Relaxed structures: C2/c Al2Ge2O7(11-1) on P-62m SrP(10-10)

2 cells of Al2Ge2O7(11-1) on 2 of SrP(10-10), with [112] along [1-213]; the film is strained by +1.8% and −4.4% in the plane and +0.9% along its normal. The learned potential PET-MAD placed the film on the substrate, for up to three pairs of terminations. DFT then relaxed up to 6 Å on each side of the interface, with the rest of the substrate held and the rest of the film rigid, and the same atoms of each slab alone.

The interface (32 Al, 32 Ge, 112 O, 48 P and 48 Sr atoms), relaxed in r2SCAN+rVV10:
272
Lattice="6.0269 8.0547 0 -6.0269 8.0547 0 0 0 60.48" pbc="T T F"
Sr -3.013 5.834 6.721
Sr 3.014 5.834 6.721
P -4.91 8.027 6.913
P -1.118 8.034 6.912
P 1.116 8.027 6.913
P 4.909 8.034 6.912
Sr 0.001 2.644 7.008
Sr 0.001 10.699 7.008
P -1.88 4.023 9.036
P 1.879 4.026 9.037
P -1.88 12.077 9.036
P 1.879 12.08 9.037
Sr -3.014 9.171 9.113
Sr 3.013 9.171 9.113
Sr -0.002 6.464 9.191
Sr -0.002 14.519 9.191
Sr 0 2.801 11.255
Sr 0 10.855 11.255
P -4.873 8.055 11.456
P -1.154 8.055 11.456
P 1.154 8.055 11.456
P 4.873 8.055 11.456
Sr -3.013 5.479 11.645
Sr 3.013 5.479 11.645
Sr -3.013 9.507 13.591
Sr 3.013 9.507 13.591
P -1.154 4.027 13.781
P 1.154 4.027 13.781
P -1.154 12.082 13.781
P 1.154 12.082 13.781
Sr 0 6.828 13.981
Sr 0 14.883 13.981
Sr 0 2.453 16.106
Sr -3.013 5.151 16.106
Sr 3.013 5.151 16.106
P -4.135 8.055 16.106
P -1.892 8.055 16.106
P 1.892 8.055 16.106
P 4.135 8.055 16.106
Sr 0 10.508 16.106
Sr 0 6.828 18.231
Sr 0 14.883 18.231
P -1.154 4.027 18.431
P 1.154 4.027 18.431
P -1.154 12.082 18.431
P 1.154 12.082 18.431
Sr -3.013 9.507 18.621
Sr 3.013 9.507 18.621
Sr -3.013 5.479 20.567
Sr 3.013 5.479 20.567
P -4.873 8.055 20.756
P -1.154 8.055 20.756
P 1.154 8.055 20.756
P 4.873 8.055 20.756
Sr 0 2.801 20.957
Sr 0 10.855 20.957
P -1.892 4.027 23.082
P 1.892 4.027 23.082
Sr 0 6.481 23.082
Sr -3.013 9.178 23.082
Sr 3.013 9.178 23.082
P -1.892 12.082 23.082
P 1.892 12.082 23.082
Sr 0 14.535 23.082
Sr 0 2.801 25.206
Sr 0 10.855 25.206
P -4.873 8.055 25.407
P -1.154 8.055 25.407
P 1.154 8.055 25.407
P 4.873 8.055 25.407
Sr -3.013 5.479 25.597
Sr 3.013 5.479 25.597
Sr -3.013 9.507 27.542
Sr 3.013 9.507 27.542
P -1.154 4.027 27.732
P 1.154 4.027 27.732
P -1.154 12.082 27.732
P 1.154 12.082 27.732
Sr -0.02 6.83 27.977
Sr -0.008 14.864 27.97
Sr 0.019 2.254 29.87
Sr 2.883 5.185 30.044
Sr -2.962 5.261 30.049
P 4.034 8.035 30.004
Sr -0.059 10.512 30.017
P -4.076 8.061 30.094
P 1.791 8.051 30.136
P -1.84 8.086 30.259
P 0.487 4.194 31.906
P -1.161 12.363 32.094
Sr 2.983 9.866 32.229
P 1.13 12.229 32.284
Sr -0.035 15.205 32.353
Sr 0.068 6.938 32.532
Sr -3.104 10.131 32.676
P -0.216 2.338 32.906
O -0.701 10.024 34.146
Al -0.15 11.969 34.298
O -1.489 7.277 34.542
O -0.282 13.861 34.477
O 1.985 6.514 34.586
O 2.655 9.46 34.592
O 2.002 3.328 34.724
O -2.423 4.311 34.794
O -5.211 8.367 34.846
Al 0.632 2.116 35.13
Ge -0.989 8.813 35.341
Ge 2.018 4.919 35.449
Al -2.314 5.934 35.391
Al 2.053 8.038 35.487
Ge 3.526 10.767 35.48
Ge 0.509 14.881 35.609
O 0.241 11.801 36.05
O -0.942 2.205 36.129
O 0.357 5.04 36.078
O -3.917 6.271 36.134
O -2.301 9.286 36.329
O 0.451 8.422 36.39
O 3.154 4.848 36.765
O 3.036 7.918 36.83
O 1.218 2.142 36.994
O 2.69 10.791 37.026
O -1.776 6.157 37.096
O -0.291 14.794 37.161
Ge 1.193 11.563 37.447
Ge -0.301 5.361 37.647
Ge -3.37 9.483 37.673
Ge 4.309 7.444 37.816
Al -0.336 2.303 37.918
Al -3.386 6.347 37.959
Al 0.457 8.499 38.31
O -0.745 3.923 38.421
O -3.77 7.987 38.367
O 0.524 6.642 38.541
O 0.361 10.34 38.468
Al -2.604 12.559 38.454
O 1.751 12.908 38.499
O 4.834 8.922 38.613
O -2.588 10.692 38.695
O 3.563 6.327 38.945
O 1.886 8.373 39.431
O -1.055 8.611 39.403
O -1.033 12.359 39.397
O 1.896 4.635 39.454
O 0.621 2.041 39.613
O -2.466 6.078 39.621
Al 1.941 6.507 39.713
Al -1.04 10.505 39.668
O 3.068 11.005 39.984
O 0.055 15.033 39.984
Al -0.347 0.598 40.241
Al -3.361 4.626 40.241
Ge 1.162 3.439 40.544
Ge -1.851 7.466 40.544
Ge 2.631 9.474 40.597
Ge -0.383 13.502 40.597
O -0.236 4.266 41.154
O -3.249 8.293 41.154
O 4.125 8.762 41.188
O 1.112 12.79 41.188
O 2.161 6.582 41.412
O -0.853 10.61 41.412
O 2.27 3.064 41.782
O -0.743 7.091 41.782
O 0.308 0.888 42.002
O -2.706 4.916 42.002
O 1.657 9.413 42.036
O -1.357 13.441 42.036
Ge -1.21 4.206 42.592
Ge 3.273 6.212 42.647
Ge -4.223 8.233 42.592
Ge 0.259 10.24 42.647
Al 4.781 9.054 42.951
Al 1.768 13.081 42.951
O -1.644 2.675 43.206
O -4.657 6.702 43.206
Al -0.534 7.195 43.494
Al -3.547 11.222 43.494
O 3.889 7.581 43.591
O 0.875 11.608 43.591
O 2.5 5.046 43.733
O -0.513 9.073 43.733
O -0.525 5.322 43.783
O -3.539 9.349 43.783
O 0.984 3.321 44.511
O 0.995 7.073 44.458
O -2.029 7.349 44.511
O -2.019 11.1 44.458
O -0.41 0.789 44.65
O -3.423 4.817 44.65
Al 1.002 5.2 44.748
Al -2.012 9.228 44.748
O 2.114 9.723 45.034
O -0.9 13.75 45.034
Al 4.725 7.37 45.291
Al 1.712 11.398 45.291
Ge 0.208 2.156 45.595
Ge -2.806 6.184 45.595
Ge 1.676 8.192 45.647
Ge -1.337 12.219 45.647
O -1.19 2.983 46.204
O -4.204 7.01 46.204
O 3.171 7.48 46.238
O 0.158 11.507 46.238
O 1.206 5.3 46.462
O -1.807 9.327 46.462
O 1.316 1.782 46.832
O -1.698 5.809 46.832
O 5.38 7.661 47.053
O 0.702 8.131 47.086
O 2.367 11.688 47.053
O -2.311 12.158 47.086
Ge -2.164 2.923 47.642
Ge -5.177 6.951 47.642
Ge 2.318 4.93 47.698
Ge -0.695 8.957 47.698
Al 3.827 7.771 48.001
Al 0.813 11.799 48.001
O 3.429 9.447 48.257
O 0.415 13.474 48.257
Al -1.488 5.913 48.544
Al -4.502 9.94 48.544
O 2.934 6.298 48.641
O -0.079 10.326 48.641
O -1.433 4.063 48.772
O -4.447 8.09 48.772
O 1.555 3.771 48.85
O -1.458 7.798 48.85
O 0.016 2.08 49.575
O 0.017 5.737 49.637
O -2.998 6.108 49.575
O 4.774 7.456 49.627
O -2.997 9.764 49.637
O 1.76 11.484 49.627
O 1.404 8.425 49.775
O -1.61 12.453 49.775
Al -0.02 3.896 49.955
Al -3.034 7.923 49.955
Al 3.966 5.988 50.308
Al 0.953 10.015 50.308
Ge 0.954 6.957 50.497
Ge -2.059 10.984 50.497
Ge 5.424 8.801 50.557
Ge 2.411 12.828 50.557
O 2.39 6.195 51.184
O -0.623 10.222 51.184
O -2.177 4.259 51.299
O -5.191 8.286 51.299
O 4.044 9.409 51.353
O 1.03 13.437 51.353
O 0.216 3.845 51.893
O 0.124 7.34 51.942
O -2.798 7.872 51.893
O -2.889 11.367 51.942
O 1.556 10.07 52.188
O -1.458 14.098 52.188
Al -1.417 4.25 52.847
Al -4.431 8.278 52.847
Ge 1.704 3.453 52.901
Al 2.906 6.316 52.937
Ge -1.309 7.48 52.901
Ge 3.157 9.559 52.859
Al -0.107 10.343 52.937
Ge 0.143 13.586 52.859
O 2.917 7.968 53.532
O -0.096 11.996 53.532
O -1.52 5.874 53.55
O -4.533 9.901 53.55
O -2.095 2.838 53.675
O 2.07 4.963 53.714
O -5.109 6.865 53.675
O -0.943 8.991 53.714

The strained slab of C2/c Al2Ge2O7(11-1) alone (32 Al, 32 Ge and 112 O atoms), relaxed in r2SCAN+rVV10:
176
Lattice="6.0269 8.0547 0 -6.0269 8.0547 0 0 0 33.6" pbc="T T F"
O 1.332 3.381 7.218
O -1.682 7.408 7.218
O 2.474 9.535 7.258
O -0.54 13.563 7.257
O -2.541 4.397 7.404
O 1.923 6.491 7.381
O -5.554 8.424 7.404
O -1.091 10.519 7.38
Al 0.496 2.025 7.993
Ge 1.701 4.888 8.032
Al -2.518 6.053 7.993
Ge -1.313 8.916 8.032
Al 1.807 8.115 8.085
Ge 3.257 10.861 8.076
Al -1.207 12.142 8.085
Ge 0.244 14.888 8.076
O -1.167 2.298 8.744
O -4.181 6.325 8.745
O 3.191 4.49 9.044
O 0.261 5.056 8.976
O 0.177 8.518 9.043
O -2.753 9.083 8.976
O 2.58 8.109 9.624
O 2.385 11.012 9.592
O -0.433 12.137 9.623
O -0.629 15.039 9.591
O 1.011 2.145 9.742
O -2.002 6.173 9.742
Ge -0.564 5.415 10.432
Ge 4.012 7.595 10.379
Ge -3.578 9.442 10.432
Ge 0.999 11.622 10.379
Al -0.562 2.356 10.619
Al -3.575 6.383 10.62
Al 0.436 8.47 10.97
Al -2.577 12.497 10.971
O -0.996 3.944 11.154
O -4.009 7.971 11.155
O 0.379 6.629 11.293
O 4.665 8.944 11.304
O -2.634 10.656 11.293
O 1.651 12.971 11.304
O 3.396 6.253 11.352
O 0.383 10.281 11.352
O 1.857 4.563 12.069
O -1.157 8.59 12.068
O 1.847 8.298 12.15
O -1.167 12.325 12.15
O 0.501 2.041 12.289
O -2.512 6.069 12.289
Al 1.874 6.424 12.379
Al -1.139 10.451 12.379
O 3.005 10.982 12.669
O -0.008 15.009 12.669
Al -0.41 0.575 12.926
Al -3.424 4.602 12.926
Ge 1.099 3.415 13.229
Ge -1.914 7.442 13.229
Ge 2.567 9.451 13.282
Ge -0.446 13.478 13.282
O -0.299 4.242 13.839
O -3.312 8.269 13.839
O 4.062 8.739 13.873
O 1.049 12.766 13.873
O 2.098 6.559 14.097
O -0.916 10.586 14.097
O 2.207 3.04 14.466
O -0.806 7.068 14.466
O 0.245 0.865 14.687
O -2.769 4.892 14.687
O 1.594 9.39 14.721
O -1.42 13.417 14.721
Ge -1.273 4.182 15.277
Ge 3.209 6.189 15.332
Ge -4.286 8.209 15.277
Ge 0.196 10.216 15.332
Al 4.718 9.03 15.635
Al 1.704 13.057 15.635
O -1.707 2.651 15.891
O -4.72 6.678 15.891
Al -0.597 7.171 16.179
Al -3.61 11.199 16.179
O 3.826 7.557 16.276
O 0.812 11.584 16.276
O 2.437 5.022 16.418
O -0.577 9.05 16.418
O -0.588 5.298 16.468
O -3.602 9.326 16.468
O 0.932 7.049 17.143
O -2.082 11.076 17.143
O 0.921 3.298 17.196
O -2.092 7.325 17.196
O -0.473 0.766 17.335
O -3.486 4.793 17.335
Al 0.939 5.177 17.433
Al -2.075 9.204 17.433
O 2.05 9.699 17.719
O -0.963 13.727 17.719
Al 4.662 7.347 17.976
Al 1.649 11.374 17.976
Ge 0.145 2.132 18.279
Ge -2.869 6.16 18.279
Ge 1.613 8.168 18.332
Ge -1.401 12.196 18.332
O -1.254 2.959 18.889
O -4.267 6.987 18.889
O 3.108 7.456 18.923
O 0.094 11.483 18.923
O 1.143 5.276 19.147
O -1.87 9.303 19.147
O 1.253 1.758 19.517
O -1.761 5.785 19.517
O 5.317 7.637 19.737
O 2.304 11.664 19.737
O 0.639 8.107 19.771
O -2.374 12.135 19.771
Ge 3.8 10.954 20.327
Ge 0.786 14.982 20.327
Ge 2.255 4.906 20.382
Ge -0.759 8.934 20.382
Al 3.763 7.748 20.685
Al 0.75 11.775 20.685
O 3.366 9.423 20.941
O 0.352 13.451 20.941
Al -1.551 5.889 21.229
Al -4.565 9.916 21.229
O 2.871 6.275 21.326
O -0.142 10.302 21.326
O 1.492 3.747 21.535
O -1.496 4.039 21.457
O -1.521 7.774 21.535
O -4.51 8.066 21.457
O -0.048 2.057 22.259
O -0.046 5.713 22.321
O -3.061 6.084 22.259
O 4.711 7.433 22.311
O -3.06 9.741 22.321
O 1.697 11.46 22.311
O 1.341 8.402 22.46
O -1.673 12.429 22.46
Al -0.083 3.872 22.64
Al -3.097 7.899 22.64
Al 3.903 5.964 22.993
Al 0.89 9.991 22.993
Ge 0.891 6.933 23.181
Ge 5.361 8.777 23.242
Ge -2.122 10.96 23.181
Ge 2.348 12.804 23.242
O 2.327 6.171 23.869
O -0.686 10.198 23.869
O -2.24 4.235 23.984
O -5.254 8.262 23.984
O 3.981 9.386 24.038
O 0.967 13.413 24.038
O 0.153 3.821 24.578
O 0.061 7.316 24.627
O -2.861 7.849 24.578
O -2.952 11.344 24.627
O 1.492 10.047 24.873
O -1.521 14.074 24.873
Al -1.481 4.227 25.531
Al -4.494 8.254 25.531
Ge 3.094 9.535 25.544
Ge 0.08 13.562 25.544
Ge 1.641 3.429 25.586
Al 2.843 6.292 25.622
Ge -1.372 7.456 25.586
Al -0.17 10.32 25.622
O -1.583 5.85 26.235
O 2.854 7.944 26.216
O -4.596 9.877 26.235
O -0.159 11.972 26.216
O 2.007 4.939 26.399
O -1.006 8.967 26.399
O 3.868 10.869 26.36
O 0.855 14.896 26.36
